Relaxed crystal structures

AgIn(SeO4)2 (C2/m), relaxed in r2SCANh:
{"group": "C2/m", "cell": {"a": 8.426, "b": 5.588, "c": 7.42, "beta": 89.24}, "sites": [["Ag", "2a", 0, 0, 0], ["In", "2c", 0, 0, 0.5], ["Se", "4i", 0.3622, 0, 0.2724], ["O", "4i", 0.2482, 0, 0.4536], ["O", "4i", 0.2739, 0, 0.0825], ["O", "8j", 0.0222, 0.261, 0.7131]]}

Ag4In3(AsSe6O24)(SeO4)2 (C2/m), relaxed in r2SCANh:
{"group": "C2/m", "cell": {"a": 14.83, "b": 11.18, "c": 11.142, "beta": 130.91}, "sites": [["Ag", "4g", 0, 0.2499, 0], ["Ag", "4i", 0.2497, 0, 0.4989], ["In", "2c", 0, 0, 0.5], ["In", "4e", 0.25, 0.25, 0], ["As", "2d", 0, 0.5, 0.5], ["Se", "4i", 0.0678, 0, 0.8629], ["Se", "4i", 0.4337, 0, 0.1393], ["Se", "8j", 0.1824, 0.2502, 0.6375], ["O", "4i", 0.0713, 0, 0.2252], ["O", "4i", 0.1013, 0, 0.7486], ["O", "4i", 0.402, 0, 0.2565], ["O", "4i", 0.4274, 0, 0.7735], ["O", "8j", 0.1171, 0.1309, 0.5214], ["O", "8j", 0.117, 0.3708, 0.5221], ["O", "8j", 0.1315, 0.3803, 0.9761], ["O", "8j", 0.133, 0.1194, 0.9788], ["O", "8j", 0.1489, 0.2497, 0.7517], ["O", "8j", 0.1783, 0.2497, 0.2737]]}

Ag4In3Al(SeO4)8 (C2/m), relaxed in r2SCANh:
{"group": "C2/m", "cell": {"a": 14.77, "b": 11.022, "c": 11.016, "beta": 130.7}, "sites": [["Ag", "4g", 0, 0.2524, 0], ["Ag", "4i", 0.2447, 0, 0.4868], ["In", "2c", 0, 0, 0.5], ["In", "4e", 0.25, 0.25, 0], ["Al", "2d", 0, 0.5, 0.5], ["Se", "4i", 0.0692, 0, 0.8679], ["Se", "4i", 0.4421, 0, 0.1573], ["Se", "8j", 0.1744, 0.2571, 0.6303], ["O", "4i", 0.0694, 0, 0.2179], ["O", "4i", 0.1025, 0, 0.752], ["O", "4i", 0.4118, 0, 0.277], ["O", "4i", 0.4195, 0, 0.7593], ["O", "8j", 0.1035, 0.3797, 0.5198], ["O", "8j", 0.1116, 0.1361, 0.5126], ["O", "8j", 0.1239, 0.3802, 0.9614], ["O", "8j", 0.1348, 0.1203, 0.9855], ["O", "8j", 0.1466, 0.246, 0.7515], ["O", "8j", 0.1876, 0.2364, 0.2871]]}

Ag4In4PoO4(SeO4)7 (Cm), relaxed in r2SCANh:
{"group": "Cm", "cell": {"a": 14.771, "b": 11.318, "c": 11.206, "beta": 130.75}, "sites": [["Ag", "2a", 0, 0, 0], ["Ag", "2a", 0.4797, 0, 0.9756], ["Ag", "4b", 0.2215, 0.2384, 0.4438], ["In", "2a", 0.2208, 0, 0.9571], ["In", "2a", 0.7166, 0, 0.9605], ["In", "4b", 0.4836, 0.2533, 0.4656], ["Po", "2a", 0.6827, 0, 0.6173], ["Se", "2a", 0.1645, 0, 0.6055], ["Se", "2a", 0.3017, 0, 0.3313], ["Se", "2a", 0.7968, 0, 0.3281], ["Se", "4b", 0.0386, 0.249, 0.819], ["Se", "4b", 0.4033, 0.2519, 0.0956], ["O", "2a", 0.1252, 0, 0.7129], ["O", "2a", 0.1647, 0, 0.2585], ["O", "2a", 0.3052, 0, 0.7001], ["O", "2a", 0.3226, 0, 0.2049], ["O", "2a", 0.6161, 0, 0.7195], ["O", "2a", 0.6586, 0, 0.2479], ["O", "2a", 0.8232, 0, 0.2067], ["O", "2a", 0.854, 0, 0.7535], ["O", "4b", 0.0412, 0.2437, 0.1745], ["O", "4b", 0.0784, 0.2487, 0.7119], ["O", "4b", 0.0999, 0.1162, 0.4881], ["O", "4b", 0.1017, 0.3652, 0.9382], ["O", "4b", 0.1029, 0.1304, 0.9344], ["O", "4b", 0.1047, 0.3608, 0.48], ["O", "4b", 0.3345, 0.3688, 0.9802], ["O", "4b", 0.3408, 0.131, 0.9859], ["O", "4b", 0.363, 0.3813, 0.4408], ["O", "4b", 0.3675, 0.1188, 0.4428], ["O", "4b", 0.3761, 0.2518, 0.2161], ["O", "4b", 0.3976, 0.2496, 0.7219]]}

Ag4In4WO4(SeO4)7 (Cm), relaxed in r2SCAN:
{"group": "Cm", "cell": {"a": 14.751, "b": 11.325, "c": 11.27, "beta": 130.84}, "sites": [["Ag", "2a", 0, 0, 0], ["Ag", "2a", 0.4998, 0, 0.0032], ["Ag", "4b", 0.2403, 0.2604, 0.4884], ["In", "2a", 0.2452, 0, 0.9914], ["In", "2a", 0.7535, 0, 0.001], ["In", "4b", 0.4927, 0.2541, 0.4924], ["W", "2a", 0.4455, 0, 0.6335], ["Se", "2a", 0.0438, 0, 0.3589], ["Se", "2a", 0.5358, 0, 0.3542], ["Se", "2a", 0.9519, 0, 0.6369], ["Se", "4b", 0.203, 0.2506, 0.133], ["Se", "4b", 0.2884, 0.2504, 0.8511], ["O", "2a", 0.0963, 0, 0.2707], ["O", "2a", 0.0989, 0, 0.7454], ["O", "2a", 0.3883, 0, 0.2393], ["O", "2a", 0.395, 0, 0.7358], ["O", "2a", 0.5899, 0, 0.2678], ["O", "2a", 0.6037, 0, 0.763], ["O", "2a", 0.8963, 0, 0.2459], ["O", "2a", 0.9031, 0, 0.7296], ["O", "4b", 0.0858, 0.3819, 0.4703], ["O", "4b", 0.0927, 0.1192, 0.4731], ["O", "4b", 0.1409, 0.2524, 0.7399], ["O", "4b", 0.1507, 0.2512, 0.2215], ["O", "4b", 0.1521, 0.1313, 0.0183], ["O", "4b", 0.1537, 0.3695, 0.0187], ["O", "4b", 0.3384, 0.1313, 0.966], ["O", "4b", 0.3376, 0.2506, 0.7589], ["O", "4b", 0.343, 0.3679, 0.9695], ["O", "4b", 0.3504, 0.2514, 0.2445], ["O", "4b", 0.3954, 0.1321, 0.5159], ["O", "4b", 0.3995, 0.3826, 0.5197]]}

LaAg4In3(SeO4)8 (C2/m), relaxed in r2SCAN:
{"group": "C2/m", "cell": {"a": 14.969, "b": 11.34, "c": 11.325, "beta": 131.18}, "sites": [["Ag", "4g", 0, 0.2538, 0], ["Ag", "4i", 0.2382, 0, 0.4745], ["La", "2c", 0, 0, 0.5], ["In", "2d", 0, 0.5, 0.5], ["In", "4e", 0.25, 0.25, 0], ["Se", "4i", 0.0767, 0, 0.8897], ["Se", "4i", 0.436, 0, 0.1456], ["Se", "8j", 0.1932, 0.2558, 0.6446], ["O", "4i", 0.0615, 0, 0.194], ["O", "4i", 0.1012, 0, 0.7684], ["O", "4i", 0.3996, 0, 0.2555], ["O", "4i", 0.4241, 0, 0.7619], ["O", "8j", 0.1244, 0.3751, 0.5322], ["O", "8j", 0.1285, 0.3806, 0.9689], ["O", "8j", 0.1341, 0.1404, 0.5251], ["O", "8j", 0.1437, 0.1204, 0.0004], ["O", "8j", 0.154, 0.2406, 0.7513], ["O", "8j", 0.167, 0.2361, 0.2625]]}

Ag4In4(TeO4)(SeO4)7 (Cm), relaxed in r2SCANh:
{"group": "Cm", "cell": {"a": 14.834, "b": 11.266, "c": 11.202, "beta": 130.96}, "sites": [["Ag", "2a", 0, 0, 0], ["Ag", "2a", 0.4931, 0, 0.9885], ["Ag", "4b", 0.2405, 0.2409, 0.4743], ["In", "2a", 0.2381, 0, 0.9794], ["In", "2a", 0.7388, 0, 0.986], ["In", "4b", 0.4941, 0.2531, 0.4831], ["Te", "2a", 0.6855, 0, 0.6275], ["Se", "2a", 0.1766, 0, 0.623], ["Se", "2a", 0.3134, 0, 0.3469], ["Se", "2a", 0.8102, 0, 0.3481], ["Se", "4b", 0.0571, 0.2502, 0.842], ["Se", "4b", 0.4212, 0.2506, 0.1186], ["O", "2a", 0.14, 0, 0.7332], ["O", "2a", 0.1753, 0, 0.2654], ["O", "2a", 0.3164, 0, 0.7145], ["O", "2a", 0.3416, 0, 0.2277], ["O", "2a", 0.64, 0, 0.7429], ["O", "2a", 0.6713, 0, 0.2621], ["O", "2a", 0.8409, 0, 0.7285], ["O", "2a", 0.8418, 0, 0.2324], ["O", "4b", 0.06, 0.2477, 0.2036], ["O", "4b", 0.0929, 0.2504, 0.7307], ["O", "4b", 0.1118, 0.1176, 0.5064], ["O", "4b", 0.113, 0.3693, 0.5011], ["O", "4b", 0.121, 0.1309, 0.9564], ["O", "4b", 0.1218, 0.3673, 0.9606], ["O", "4b", 0.3548, 0.369, 0.0034], ["O", "4b", 0.3573, 0.1308, 0.0055], ["O", "4b", 0.3755, 0.3809, 0.4619], ["O", "4b", 0.3794, 0.1186, 0.4613], ["O", "4b", 0.3898, 0.2513, 0.2345], ["O", "4b", 0.4171, 0.2477, 0.7495]]}

Ag4BiIn3(SeO4)8 (C2/m), relaxed in r2SCANh:
{"group": "C2/m", "cell": {"a": 14.953, "b": 11.273, "c": 11.286, "beta": 131.09}, "sites": [["Ag", "4g", 0, 0.2524, 0], ["Ag", "4i", 0.2452, 0, 0.4873], ["Bi", "2c", 0, 0, 0.5], ["In", "2d", 0, 0.5, 0.5], ["In", "4e", 0.25, 0.25, 0], ["Se", "4i", 0.0754, 0, 0.8779], ["Se", "4i", 0.4342, 0, 0.1427], ["Se", "8j", 0.1897, 0.2549, 0.6437], ["O", "4i", 0.0636, 0, 0.2132], ["O", "4i", 0.1091, 0, 0.7661], ["O", "4i", 0.4006, 0, 0.2552], ["O", "4i", 0.427, 0, 0.7676], ["O", "8j", 0.1215, 0.3731, 0.5294], ["O", "8j", 0.1302, 0.1375, 0.5267], ["O", "8j", 0.1301, 0.3808, 0.971], ["O", "8j", 0.1392, 0.1199, 0.9903], ["O", "8j", 0.1529, 0.2458, 0.7526], ["O", "8j", 0.1714, 0.2388, 0.2649]]}

Ag4In3Ga(SeO4)8 (C2/m), relaxed in r2SCANh:
{"group": "C2/m", "cell": {"a": 14.78, "b": 11.069, "c": 11.031, "beta": 130.75}, "sites": [["Ag", "4g", 0, 0.2519, 0], ["Ag", "4i", 0.2459, 0, 0.4895], ["In", "2c", 0, 0, 0.5], ["In", "4e", 0.25, 0.25, 0], ["Ga", "2d", 0, 0.5, 0.5], ["Se", "4i", 0.069, 0, 0.8671], ["Se", "4i", 0.4394, 0, 0.1523], ["Se", "8j", 0.1762, 0.2551, 0.6317], ["O", "4i", 0.0698, 0, 0.2193], ["O", "4i", 0.1024, 0, 0.7515], ["O", "4i", 0.4065, 0, 0.2694], ["O", "4i", 0.422, 0, 0.7627], ["O", "8j", 0.1069, 0.3769, 0.5183], ["O", "8j", 0.1132, 0.1343, 0.5149], ["O", "8j", 0.1263, 0.3803, 0.966], ["O", "8j", 0.1345, 0.1201, 0.9842], ["O", "8j", 0.1465, 0.2472, 0.7509], ["O", "8j", 0.1853, 0.2401, 0.2834]]}

Ag4In3Sb(SeO4)8 (C2/m), relaxed in r2SCANh:
{"group": "C2/m", "cell": {"a": 14.904, "b": 11.261, "c": 11.251, "beta": 131.04}, "sites": [["Ag", "4g", 0, 0.2481, 0], ["Ag", "4i", 0.2539, 0, 0.5093], ["In", "2c", 0, 0, 0.5], ["In", "4e", 0.25, 0.25, 0], ["Sb", "2d", 0, 0.5, 0.5], ["Se", "4i", 0.0663, 0, 0.8586], ["Se", "4i", 0.4279, 0, 0.1268], ["Se", "8j", 0.1879, 0.2463, 0.6423], ["O", "4i", 0.0728, 0, 0.2308], ["O", "4i", 0.0999, 0, 0.7457], ["O", "4i", 0.397, 0, 0.2429], ["O", "4i", 0.4333, 0, 0.7848], ["O", "8j", 0.1206, 0.128, 0.5275], ["O", "8j", 0.1262, 0.365, 0.5261], ["O", "8j", 0.131, 0.1191, 0.9731], ["O", "8j", 0.1368, 0.3802, 0.9861], ["O", "8j", 0.1521, 0.2526, 0.7528], ["O", "8j", 0.1728, 0.2579, 0.267]]}
